Relaxed structures: P6/mmm VB2(10-11) on F-43m CdS(110)

4 cells of VB2(10-11) on 2 of CdS(110), with [1-210] along [001]; the film is strained by +4.5% and −1.8% in the plane and −0.3% along its normal. The learned potential PET-MAD placed the film on the substrate, for up to three pairs of terminations. DFT then relaxed up to 6 Å on each side of the interface, with the rest of the substrate held and the rest of the film rigid, and the same atoms of each slab alone.

The interface (48 B, 22 Cd, 22 S and 24 V atoms), relaxed in r2SCAN+rVV10:
116
Lattice="0 5.862 0 -8.2902 0 0 0 0 46.08" pbc="T T F"
S -6.21 1.59 6.526
S -2.065 1.59 6.526
Cd -8.283 0.443 7.175
Cd -4.138 0.443 7.175
Cd -6.213 2.965 8.623
Cd -2.067 2.965 8.623
S -8.285 4.418 8.792
S -4.14 4.418 8.792
S -6.214 1.511 10.764
S -2.069 1.511 10.764
Cd -8.287 0.048 10.858
Cd -4.142 0.048 10.858
Cd -6.218 2.931 12.868
Cd -2.072 2.931 12.868
S -4.145 4.396 12.868
S 0 4.396 12.868
Cd -4.145 0 14.941
Cd 0 0 14.941
S -6.218 1.466 14.941
S -2.072 1.466 14.941
Cd -6.218 2.931 17.013
Cd -2.072 2.931 17.013
S -4.145 4.396 17.013
S 0 4.396 17.013
Cd -4.145 0 19.086
Cd 0 0 19.086
S -6.218 1.466 19.086
S -2.072 1.466 19.086
Cd -6.218 2.931 21.158
Cd -2.072 2.931 21.158
S -4.145 4.396 21.158
S 0 4.396 21.158
Cd -4.164 0.037 23.151
Cd -8.241 0.053 23.196
S -2.071 1.452 23.244
S -6.191 1.509 23.251
Cd -2.177 3.081 25.14
S -8.212 4.221 25.099
S -4.215 4.606 25.317
Cd -6.045 2.807 25.424
Cd -3.466 5.826 27.392
Cd -7.976 4.754 27.455
S -6.631 1.553 27.682
S -2.514 2.884 27.761
B -5.413 1.481 29.117
B -1.252 2.897 29.136
B -1.367 5.853 29.233
B -5.533 4.387 29.27
V -3.136 1.488 29.639
V -7.263 2.894 29.636
V -7.202 0.038 29.663
V -3.091 4.335 29.658
B -0.754 1.437 29.819
B -4.911 2.937 29.816
B -0.745 4.381 29.8
B -4.88 5.85 29.761
B -7.912 1.461 31.176
B -3.775 2.918 31.178
B -7.914 4.391 31.16
B -3.776 5.849 31.155
V -5.524 1.458 31.526
V -1.381 2.912 31.523
V -5.565 4.394 31.514
V -1.428 5.844 31.492
B -3.177 1.451 31.838
B -7.317 2.926 31.838
B -3.17 4.385 31.837
B -7.312 5.855 31.837
B -2.016 1.456 33.129
B -6.16 2.919 33.131
B -2.017 4.385 33.133
B -6.163 5.856 33.137
V -7.94 1.457 33.469
V -3.794 2.922 33.47
V -7.941 4.389 33.475
V -3.793 5.851 33.475
B -5.575 1.456 33.785
B -1.43 2.921 33.785
B -5.575 4.387 33.785
B -1.43 5.852 33.785
B -4.41 1.456 35.084
B -0.265 2.921 35.084
B -4.41 4.387 35.084
B -0.265 5.852 35.084
V -2.039 1.455 35.411
V -6.184 2.92 35.411
V -2.039 4.386 35.411
V -6.184 5.851 35.411
B -7.97 1.456 35.733
B -3.825 2.921 35.733
B -7.97 4.387 35.733
B -3.825 5.852 35.733
B -6.815 1.455 37.035
B -2.67 2.921 37.035
B -6.815 4.386 37.035
B -2.67 5.851 37.035
V -4.449 1.455 37.33
V -0.303 2.921 37.33
V -4.449 4.386 37.33
V -0.303 5.852 37.33
B -2.071 1.455 37.7
B -6.216 2.921 37.7
B -2.071 4.386 37.7
B -6.216 5.852 37.7
V -6.934 1.454 39.196
B -0.97 1.454 39.167
B -5.115 2.92 39.167
V -2.788 2.92 39.196
V -6.934 4.385 39.196
B -0.97 4.385 39.167
B -5.115 5.851 39.167
V -2.788 5.851 39.196
B -4.427 1.454 39.601
B -0.282 2.919 39.601
B -4.427 4.385 39.601
B -0.282 5.851 39.601

The strained slab of P6/mmm VB2(10-11) alone (48 B and 24 V atoms), relaxed in r2SCAN+rVV10:
72
Lattice="0 5.862 0 -8.2902 0 0 0 0 24" pbc="T T F"
B -5.527 1.457 6.832
B -1.382 2.923 6.832
B -5.527 4.388 6.832
B -1.382 5.854 6.832
V -3.043 1.457 7.23
B -0.704 1.457 7.238
V -7.189 2.923 7.23
B -4.849 2.923 7.238
V -3.043 4.388 7.23
B -0.704 4.388 7.238
V -7.189 5.854 7.23
B -4.849 5.854 7.238
B -7.907 1.457 8.718
B -3.762 2.923 8.718
B -7.907 4.388 8.718
B -3.762 5.854 8.718
V -5.522 1.457 9.087
V -1.377 2.923 9.087
V -5.522 4.388 9.087
V -1.377 5.854 9.087
B -3.16 1.457 9.394
B -7.305 2.923 9.394
B -3.16 4.388 9.394
B -7.305 5.854 9.394
B -2.004 1.457 10.693
B -6.149 2.923 10.693
B -2.004 4.388 10.693
B -6.149 5.854 10.693
V -7.921 1.457 11.029
V -3.776 2.923 11.029
V -7.921 4.388 11.029
V -3.776 5.854 11.029
B -5.563 1.457 11.347
B -1.418 2.923 11.347
B -5.563 4.388 11.347
B -1.418 5.854 11.347
B -4.399 1.457 12.646
B -0.254 2.923 12.646
B -4.399 4.388 12.646
B -0.254 5.854 12.646
V -2.028 1.456 12.973
V -6.173 2.922 12.973
V -2.028 4.387 12.973
V -6.173 5.853 12.973
B -7.959 1.457 13.296
B -3.814 2.923 13.296
B -7.959 4.388 13.296
B -3.814 5.854 13.296
B -6.803 1.456 14.598
B -2.658 2.922 14.598
B -6.803 4.387 14.598
B -2.658 5.853 14.598
V -4.437 1.456 14.892
V -0.292 2.922 14.892
V -4.437 4.388 14.892
V -0.292 5.853 14.892
B -2.06 1.457 15.262
B -6.205 2.922 15.262
B -2.06 4.388 15.262
B -6.205 5.853 15.262
B -0.958 1.456 16.729
B -5.103 2.921 16.729
B -0.958 4.387 16.729
B -5.103 5.852 16.729
V -6.922 1.456 16.758
V -2.777 2.921 16.758
V -6.922 4.387 16.758
V -2.777 5.852 16.758
B -4.415 1.455 17.164
B -0.27 2.921 17.164
B -4.415 4.386 17.164
B -0.27 5.852 17.164
